Relaxed crystal structures

Pd (P-62m), relaxed in PBEsol:
{"group": "P-62m", "cell": {"a": 4.733, "c": 44.427}, "sites": [["Pd", "1a", 0, 0, 0], ["Pd", "6i", 0.3415, 0, 0.0449], ["Pd", "6i", 0.6671, 0, 0.0957], ["Pd", "2e", 0, 0, 0.1464], ["Pd", "4h", "1/3", "2/3", 0.1463], ["Pd", "6i", 0.3335, 0, 0.1968], ["Pd", "6i", 0.6668, 0, 0.2473], ["Pd", "2e", 0, 0, 0.2978], ["Pd", "4h", "1/3", "2/3", 0.2978], ["Pd", "6i", 0.3333, 0, 0.3483], ["Pd", "6i", 0.6667, 0, 0.3988], ["Pd", "2e", 0, 0, 0.4492], ["Pd", "4h", "1/3", "2/3", 0.4493], ["Pd", "3g", 0.3333, 0, 0.5]]}
